Relaxed structures from a DFT study of these cases:
- H2 adsorbed on a full inhibitor layer of 2,2,6,6-tetramethyl-3,5-heptanedione (enol) (bound by Hthd + OH* → C11H19O2* + H2O; 1.4 per nm²) on amorphous SiO2 with 4.1 OH per nm²
- the reaction C11H19O2* + H2 → Hthd + H* at a full inhibitor layer of 2,2,6,6-tetramethyl-3,5-heptanedione (enol) (bound by Hthd + OH* → C11H19O2* + H2O; 1.4 per nm²) on amorphous SiO2 with 4.1 OH per nm²

They can include metastable forms and reference structures, such as a clean host or a free molecule. Learned potentials proposed many of the starting structures, and made any amorphous part.

A slab (C22H50O62Si29), relaxed in r2SCAN+rVV10 with the first 34 atoms held:
163
Lattice="12.0481 0 0 -0.1842 12.0409 0 0 0 30" pbc="T T F"
H 6.495 8.504 6
H 1.397 2.37 6.221
H 5.891 4.253 6.189
H 11.44 11.547 6.235
O 0.269 11.591 6.618
O 0.771 2.226 6.933
O 8.161 3.645 7.092
H 10.633 4.226 7.212
Si 6.606 3.958 7.436
Si 6.571 8.685 7.449
Si 0.771 0.764 7.654
O 7.192 10.182 7.744
H 2.94 4.14 7.884
Si 9.444 3.98 8.027
O 5.941 2.668 8.148
O 7.549 7.546 8.092
O 5.076 8.57 8.086
O 2.237 0.405 8.21
O 6.488 5.182 8.481
O 9.145 0.083 8.704
O 11.695 0.874 8.784
O 9.067 5.368 8.81
O 3.884 10.753 8.875
O 9.703 2.679 8.951
Si 7.654 6.183 8.968
Si 7.948 10.878 9.001
Si 3.326 0.06 9.346
Si 10.2 1.178 9.301
Si 4.285 9.267 9.312
O 8.806 9.659 9.647
O 2.968 8.441 9.835
O 6.863 11.426 10.101
O 5.329 9.28 10.562
O 2.308 11.819 10.685
Si 2.993 4.295 9.339
O 2.999 5.891 9.487
O 4.477 1.16 9.664
Si 5.362 2.517 9.664
O 4.361 3.733 9.993
O 1.77 3.616 10.169
O 7.318 6.469 10.52
Si 2.846 7.029 10.593
O 6.554 2.651 10.774
O 10.32 1.058 10.895
Si 9.203 9.499 11.216
O 1.414 6.8 11.326
O 10.687 10.043 11.457
O 4.133 7.043 11.596
O 11.742 3.181 11.651
Si 1.306 3.308 11.697
O 9.027 7.984 11.73
Si 7.094 11.486 11.717
O 9.075 3.145 11.872
Si 4.98 8.405 11.922
Si 10.465 2.243 11.989
Si 7.596 2.437 11.999
Si 7.685 7.103 11.954
Si 2.025 0.313 12.126
O 7.927 0.869 12.052
O 8.176 10.37 12.1
O 2.037 1.943 12.217
O 0.331 11.87 12.313
O 6.417 7.966 12.519
O 1.702 4.576 12.666
Si 11.471 10.62 12.743
Si 1.181 6.12 12.788
O 5.859 11.336 12.759
O 4.001 9.264 12.88
O 8.015 5.964 13.032
O 0.364 9.373 13.185
O 2.755 11.635 13.255
O 10.653 1.645 13.438
O 11.728 6.121 13.417
O 7.05 2.821 13.476
H 9.25 3.886 13.674
O 1.951 7.182 13.773
O 10.48 11.179 13.894
Si 3.379 10.306 13.952
H 5.134 5.534 14.177
Si 1.157 8.522 14.305
Si 5.941 11.383 14.416
Si 8.558 5.745 14.541
Si 10.261 0.562 14.646
O 9.223 4.265 14.567
O 8.732 1.112 14.841
O 6.17 0.864 14.945
Si 7.355 1.962 14.852
H 3.545 5.371 14.931
Si 11.282 6.563 14.944
O 9.684 6.853 14.909
O 2.275 9.539 14.879
O 4.544 10.771 14.95
H 2.462 1.361 14.955
O 7.124 10.447 14.967
H 1.321 2.714 15.1
C 4.616 5.246 15.091
H 5.551 7.867 15.085
H 4.822 4.191 15.283
O 0.035 7.948 15.328
H 7.951 10.81 15.311
O 7.232 5.953 15.455
O 11.499 1.218 15.621
C 2.055 2.111 15.633
H 3.872 7.806 15.648
H 2.876 2.76 15.942
C 4.906 7.604 15.924
O 11.678 5.456 16.046
O 9.624 11.44 16.129
O 7.249 2.887 16.17
H 7.988 3.503 16.277
C 5.046 6.117 16.286
H 9.108 8.646 16.411
C 0.227 0.639 16.498
H 10.92 5.081 16.529
C 6.508 5.86 16.56
H 5.169 8.246 16.768
C 1.443 1.457 16.878
C 10.449 10.97 16.976
H 2.631 11.805 16.98
O 9.196 5.023 17.148
C 11.753 11.487 17.096
H 3.113 5.955 17.202
H 7.919 9.718 17.155
H 0.191 3.187 17.313
C 8.803 9.112 17.348
C 4.155 5.793 17.484
C 2.503 0.615 17.588
H 9.403 1.799 17.574
H 11.548 8.508 17.608
H 3.384 1.235 17.767
C 0.93 2.566 17.819
H 4.265 4.749 17.789
C 7.025 5.606 17.793
H 0.39 11.041 17.794
H 8.516 8.32 18.042
C 9.934 9.936 17.965
H 9.954 1.732 18.07
H 1.768 3.204 18.106
C 8.387 5.251 18.064
H 4.368 6.435 18.341
C 11.054 9.006 18.444
H 2.156 0.248 18.557
H 6.331 5.617 18.618
H 0.489 2.143 18.725
H 8.584 11.405 18.854
H 11.807 9.53 19.035
H 10.602 3.933 19.056
H 10.621 8.239 19.088
H 10.869 5.668 19.174
C 9.384 10.732 19.166
H 8.268 2.948 19.453
C 8.808 5.063 19.526
C 10.315 4.831 19.602
H 10.168 11.32 19.647
H 8.978 10.031 19.9
H 8.945 7.184 20.018
C 8.065 3.828 20.065
H 6.986 3.983 20.087
H 7.356 6.488 20.347
C 8.428 6.288 20.367
H 10.616 4.713 20.645
H 8.4 3.624 21.085
H 8.719 6.116 21.406

A slab (C22H50O62Si29), relaxed in r2SCAN+rVV10 with the first 34 atoms held:
163
Lattice="12.0481 0 0 -0.1842 12.0409 0 0 0 30" pbc="T T F"
H 6.495 8.504 6
H 1.397 2.37 6.221
H 5.891 4.253 6.189
H 11.44 11.547 6.235
O 0.269 11.591 6.618
O 0.771 2.226 6.933
O 8.161 3.645 7.092
H 10.633 4.226 7.212
Si 6.606 3.958 7.436
Si 6.571 8.685 7.449
Si 0.771 0.764 7.654
O 7.192 10.182 7.744
H 2.94 4.14 7.884
Si 9.444 3.98 8.027
O 5.941 2.668 8.148
O 7.549 7.546 8.092
O 5.076 8.57 8.086
O 2.237 0.405 8.21
O 6.488 5.182 8.481
O 9.145 0.083 8.704
O 11.695 0.874 8.784
O 9.067 5.368 8.81
O 3.884 10.753 8.875
O 9.703 2.679 8.951
Si 7.654 6.183 8.968
Si 7.948 10.878 9.001
Si 3.326 0.06 9.346
Si 10.2 1.178 9.301
Si 4.285 9.267 9.312
O 8.806 9.659 9.647
O 2.968 8.441 9.835
O 6.863 11.426 10.101
O 5.329 9.28 10.562
O 2.308 11.819 10.685
Si 2.995 4.295 9.339
O 2.999 5.89 9.486
O 4.477 1.16 9.665
Si 5.362 2.518 9.662
O 4.364 3.735 9.993
O 1.776 3.61 10.168
O 7.319 6.468 10.52
Si 2.848 7.028 10.592
O 6.563 2.656 10.76
O 10.318 1.058 10.896
Si 9.206 9.498 11.215
O 1.417 6.798 11.327
O 10.691 10.037 11.462
O 11.742 3.189 11.636
O 4.137 7.041 11.593
Si 1.307 3.305 11.695
O 9.028 7.983 11.728
Si 7.096 11.484 11.718
O 9.077 3.14 11.885
Si 4.982 8.404 11.922
O 7.918 0.872 12.049
Si 10.473 2.244 11.987
Si 7.591 2.441 11.994
Si 7.686 7.103 11.954
Si 2.024 0.306 12.128
O 8.183 10.373 12.099
O 2.027 1.936 12.22
O 0.336 11.85 12.323
O 6.42 7.969 12.518
O 1.706 4.572 12.665
Si 1.187 6.118 12.789
Si 11.465 10.61 12.757
O 5.871 11.321 12.77
O 4.005 9.259 12.884
O 8.015 5.966 13.034
O 0.345 9.358 13.213
O 2.764 11.628 13.251
O 10.698 1.644 13.432
O 11.735 6.118 13.418
O 7.018 2.836 13.456
H 9.246 3.885 13.645
O 1.959 7.18 13.773
O 10.468 11.178 13.9
Si 3.383 10.301 13.954
H 5.091 5.498 14.256
Si 1.159 8.509 14.32
Si 5.945 11.382 14.427
O 9.222 4.251 14.544
Si 8.565 5.734 14.538
Si 10.258 0.574 14.633
O 8.736 1.169 14.781
Si 7.344 1.984 14.832
O 6.174 0.869 14.938
O 9.693 6.835 14.915
O 2.276 9.537 14.882
H 2.438 1.177 15.028
Si 11.291 6.545 14.95
H 5.582 7.855 15.047
O 7.128 10.462 15.013
O 4.546 10.77 14.955
H 1.407 2.616 15.149
H 3.517 5.42 15.056
C 4.588 5.267 15.195
H 7.954 10.855 15.333
H 4.765 4.214 15.427
O 0.055 7.918 15.353
O 7.235 5.931 15.456
O 11.527 1.181 15.61
C 2.089 1.965 15.695
H 3.93 7.873 15.686
C 4.969 7.647 15.923
H 2.958 2.551 15.998
O 11.682 5.422 16.039
O 9.542 11.521 16.104
O 7.234 2.9 16.156
H 7.974 3.514 16.272
C 5.078 6.172 16.34
H 8.77 8.998 16.377
H 10.92 5.031 16.503
C 0.162 0.63 16.573
C 6.54 5.88 16.58
H 5.29 8.314 16.727
C 1.425 1.379 16.945
O 9.21 4.966 17.122
H 10.247 8.342 17.092
C 10.25 11.114 17.081
H 2.487 11.636 17.101
H 0.291 3.202 17.33
H 3.17 6.105 17.317
C 9.307 8.846 17.313
C 11.563 11.572 17.27
H 9.322 1.878 17.509
C 4.215 5.923 17.575
H 7.573 10.962 17.601
C 2.422 0.484 17.684
H 3.345 1.044 17.843
C 7.077 5.63 17.807
H 9.932 1.891 17.935
C 0.977 2.539 17.858
H 4.303 4.89 17.92
H 8.7 8.193 17.944
H 1.854 3.122 18.145
C 8.433 5.237 18.053
C 9.561 10.17 18.05
H 0.113 11.171 18.067
H 4.473 6.593 18.398
C 8.22 10.799 18.461
H 6.404 5.678 18.647
H 2.053 0.173 18.663
H 0.496 2.166 18.766
H 10.636 3.878 19.009
H 8.37 11.753 18.971
H 10.953 5.608 19.092
H 11.329 9.385 19.065
H 7.71 10.119 19.148
C 10.4 9.909 19.3
H 8.284 2.967 19.495
C 10.388 4.792 19.548
C 8.888 5.065 19.506
H 10.641 10.834 19.827
H 9.131 7.179 19.95
H 9.831 9.278 19.985
C 8.122 3.865 20.092
H 7.049 4.053 20.137
C 8.574 6.321 20.328
H 7.513 6.57 20.319
H 10.713 4.682 20.584
H 8.477 3.674 21.108
H 8.873 6.157 21.366

A slab (C22H48O62Si29), relaxed in r2SCAN+rVV10 with the first 34 atoms held:
161
Lattice="12.0481 0 0 -0.1842 12.0409 0 0 0 30" pbc="T T F"
H 6.495 8.504 6
H 1.397 2.37 6.221
H 5.891 4.253 6.189
H 11.44 11.547 6.235
O 0.269 11.591 6.618
O 0.771 2.226 6.933
O 8.161 3.645 7.092
H 10.633 4.226 7.212
Si 6.606 3.958 7.436
Si 6.571 8.685 7.449
Si 0.771 0.764 7.654
O 7.192 10.182 7.744
H 2.94 4.14 7.884
Si 9.444 3.98 8.027
O 5.941 2.668 8.148
O 7.549 7.546 8.092
O 5.076 8.57 8.086
O 2.237 0.405 8.21
O 6.488 5.182 8.481
O 9.145 0.083 8.704
O 11.695 0.874 8.784
O 9.067 5.368 8.81
O 3.884 10.753 8.875
O 9.703 2.679 8.951
Si 7.654 6.183 8.968
Si 7.948 10.878 9.001
Si 3.326 0.06 9.346
Si 10.2 1.178 9.301
Si 4.285 9.267 9.312
O 8.806 9.659 9.647
O 2.968 8.441 9.835
O 6.863 11.426 10.101
O 5.329 9.28 10.562
O 2.308 11.819 10.685
Si 2.995 4.294 9.338
O 3.001 5.89 9.484
O 4.477 1.16 9.665
Si 5.362 2.517 9.661
O 4.364 3.734 9.993
O 1.777 3.61 10.169
O 7.32 6.466 10.521
Si 2.849 7.027 10.59
O 6.564 2.655 10.757
O 10.318 1.057 10.896
Si 9.203 9.499 11.217
O 1.417 6.798 11.323
O 10.686 10.041 11.475
O 11.741 3.188 11.633
O 4.137 7.04 11.592
Si 1.306 3.305 11.695
O 9.028 7.983 11.727
Si 7.093 11.485 11.717
O 9.077 3.137 11.885
Si 4.982 8.403 11.921
O 7.918 0.872 12.048
Si 10.475 2.243 11.988
Si 7.59 2.44 11.992
Si 7.687 7.102 11.955
Si 2.022 0.304 12.128
O 8.177 10.371 12.101
O 2.024 1.934 12.22
O 0.334 11.847 12.326
O 6.419 7.968 12.518
O 1.703 4.572 12.664
Si 1.186 6.118 12.785
Si 11.461 10.613 12.769
O 5.865 11.326 12.766
O 4.006 9.256 12.885
O 8.016 5.972 13.04
O 0.337 9.358 13.228
O 2.761 11.623 13.249
O 10.705 1.646 13.433
O 11.731 6.127 13.409
O 7.012 2.839 13.451
H 9.241 3.893 13.605
O 1.959 7.179 13.769
O 10.471 11.185 13.918
Si 3.383 10.299 13.954
Si 1.16 8.505 14.326
H 5.028 5.522 14.359
Si 5.94 11.389 14.422
O 9.233 4.243 14.512
Si 8.572 5.723 14.539
Si 10.255 0.586 14.64
O 8.731 1.176 14.769
Si 7.338 1.988 14.828
O 6.167 0.875 14.934
Si 11.297 6.536 14.949
O 9.698 6.823 14.931
O 2.28 9.531 14.884
H 2.376 1.149 14.996
H 5.632 7.88 15.042
O 7.128 10.472 15.005
O 4.545 10.772 14.953
H 1.406 2.625 15.154
H 3.489 5.517 15.229
C 4.56 5.336 15.326
H 7.951 10.871 15.325
O 0.062 7.905 15.362
O 7.236 5.908 15.456
O 11.514 1.204 15.627
H 4.719 4.287 15.586
C 2.079 1.946 15.676
H 4.011 7.979 15.752
H 2.979 2.496 15.954
O 11.701 5.401 16.022
C 5.052 7.725 15.951
O 9.528 11.545 16.116
O 7.232 2.903 16.152
H 7.991 3.491 16.278
H 10.941 4.957 16.437
C 5.128 6.263 16.417
H 8.737 9.02 16.408
C 0.143 0.659 16.6
C 6.586 5.919 16.607
H 5.431 8.409 16.714
C 1.433 1.377 16.944
O 9.225 4.885 17.059
H 10.229 8.391 17.115
C 10.22 11.155 17.112
H 2.441 11.594 17.062
C 9.282 8.881 17.342
C 11.525 11.625 17.32
H 0.375 3.236 17.366
H 3.262 6.312 17.471
H 7.529 10.974 17.582
C 2.423 0.45 17.651
C 4.308 6.091 17.693
H 3.368 0.98 17.783
C 7.154 5.656 17.819
C 1.052 2.547 17.871
C 8.478 5.15 18.017
H 8.692 8.22 17.981
H 1.959 3.098 18.133
H 4.363 5.066 18.069
C 9.518 10.212 18.073
H 0.064 11.235 18.132
H 4.629 6.774 18.483
C 8.169 10.843 18.453
H 2.074 0.149 18.641
H 6.513 5.744 18.681
H 0.585 2.191 18.792
H 10.352 3.319 18.859
H 8.308 11.817 18.931
H 11.055 4.931 18.956
H 11.275 9.449 19.122
H 7.657 10.185 19.158
C 10.332 9.957 19.34
H 7.876 2.946 19.446
C 10.338 4.253 19.422
C 8.936 4.851 19.447
H 9.66 6.861 19.852
H 10.548 10.882 19.878
H 9.757 9.311 20.005
C 7.964 3.837 20.072
H 6.965 4.253 20.207
C 8.94 6.15 20.263
H 7.959 6.626 20.279
H 10.67 4.047 20.442
H 8.339 3.534 21.052
H 9.229 5.933 21.295

A slab (C11H30O60Si29), relaxed in r2SCAN+rVV10 with the first 34 atoms held:
130
Lattice="12.0481 0 0 -0.1842 12.0409 0 0 0 30" pbc="T T F"
H 6.495 8.504 6
H 1.397 2.37 6.221
H 5.891 4.253 6.189
H 11.44 11.547 6.235
O 0.269 11.591 6.618
O 0.771 2.226 6.933
O 8.161 3.645 7.092
H 10.633 4.226 7.212
Si 6.606 3.958 7.436
Si 6.571 8.685 7.449
Si 0.771 0.764 7.654
O 7.192 10.182 7.744
H 2.94 4.14 7.884
Si 9.444 3.98 8.027
O 5.941 2.668 8.148
O 7.549 7.546 8.092
O 5.076 8.57 8.086
O 2.237 0.405 8.21
O 6.488 5.182 8.481
O 9.145 0.083 8.704
O 11.695 0.874 8.784
O 9.067 5.368 8.81
O 3.884 10.753 8.875
O 9.703 2.679 8.951
Si 7.654 6.183 8.968
Si 7.948 10.878 9.001
Si 3.326 0.06 9.346
Si 10.2 1.178 9.301
Si 4.285 9.267 9.312
O 8.806 9.659 9.647
O 2.968 8.441 9.835
O 6.863 11.426 10.101
O 5.329 9.28 10.562
O 2.308 11.819 10.685
Si 3.019 4.302 9.334
O 3.013 5.896 9.483
O 4.473 1.164 9.662
Si 5.367 2.514 9.665
O 4.39 3.748 9.99
O 1.811 3.599 10.156
O 7.32 6.458 10.522
Si 2.846 7.029 10.593
O 6.556 2.624 10.781
O 10.351 1.084 10.898
Si 9.19 9.483 11.217
O 1.409 6.798 11.311
O 11.742 3.269 11.548
O 10.665 10.038 11.48
O 4.13 7.045 11.598
Si 1.313 3.322 11.676
O 9.019 7.972 11.732
Si 7.093 11.491 11.709
Si 10.496 2.323 11.926
O 9.069 3.156 11.851
Si 4.975 8.407 11.925
O 7.988 0.852 12.011
Si 7.604 2.41 11.999
Si 7.677 7.087 11.962
Si 2.009 0.297 12.134
O 8.147 10.343 12.112
O 1.971 1.929 12.215
O 0.321 11.825 12.342
O 6.416 7.968 12.513
O 1.7 4.581 12.651
O 5.857 11.382 12.743
Si 1.17 6.124 12.778
Si 11.436 10.598 12.783
O 4.006 9.277 12.878
O 8.007 5.964 13.049
O 0.281 9.346 13.273
O 2.747 11.629 13.26
O 10.793 1.785 13.406
O 11.713 6.138 13.39
O 7.073 2.75 13.486
H 9.24 3.911 13.529
O 1.948 7.182 13.757
O 10.392 11.209 13.885
Si 3.369 10.301 13.965
Si 1.142 8.488 14.347
H 7.904 10.268 14.341
O 9.273 4.22 14.448
Si 5.941 11.347 14.405
Si 10.311 0.681 14.489
Si 8.574 5.679 14.545
H 4.944 5.21 14.653
O 8.755 0.999 14.766
Si 7.395 1.898 14.87
H 5.583 7.653 14.912
O 2.267 9.521 14.877
O 7.124 10.366 14.896
O 6.212 0.804 14.984
Si 11.293 6.505 14.953
O 9.687 6.785 14.966
O 4.543 10.763 14.953
O 0.057 7.869 15.379
O 7.23 5.774 15.457
H 3.46 5.445 15.588
H 11.091 0.82 15.721
C 4.524 5.211 15.659
H 4.048 7.899 15.763
C 5.102 7.647 15.889
O 11.733 5.338 15.966
H 4.634 4.21 16.081
O 7.352 2.815 16.182
H 8.086 3.435 16.327
H 11 4.871 16.407
H 5.568 8.421 16.501
C 5.208 6.266 16.55
C 6.672 5.907 16.657
O 9.285 4.748 17.027
C 7.337 5.756 17.833
H 3.455 6.522 17.755
C 4.512 6.3 17.909
C 8.685 5.285 17.977
H 4.582 5.339 18.423
H 11.394 5.517 18.586
H 4.921 7.079 18.555
H 6.788 5.989 18.73
H 10.848 3.877 18.938
H 9.86 7.509 19.065
C 10.798 4.914 19.272
C 9.356 5.407 19.343
C 9.333 6.878 19.784
H 8.317 7.259 19.89
H 8.542 3.502 20.03
C 8.571 4.545 20.348
H 11.251 4.977 20.262
H 7.545 4.892 20.476
H 9.833 6.973 20.75
H 9.066 4.592 21.32
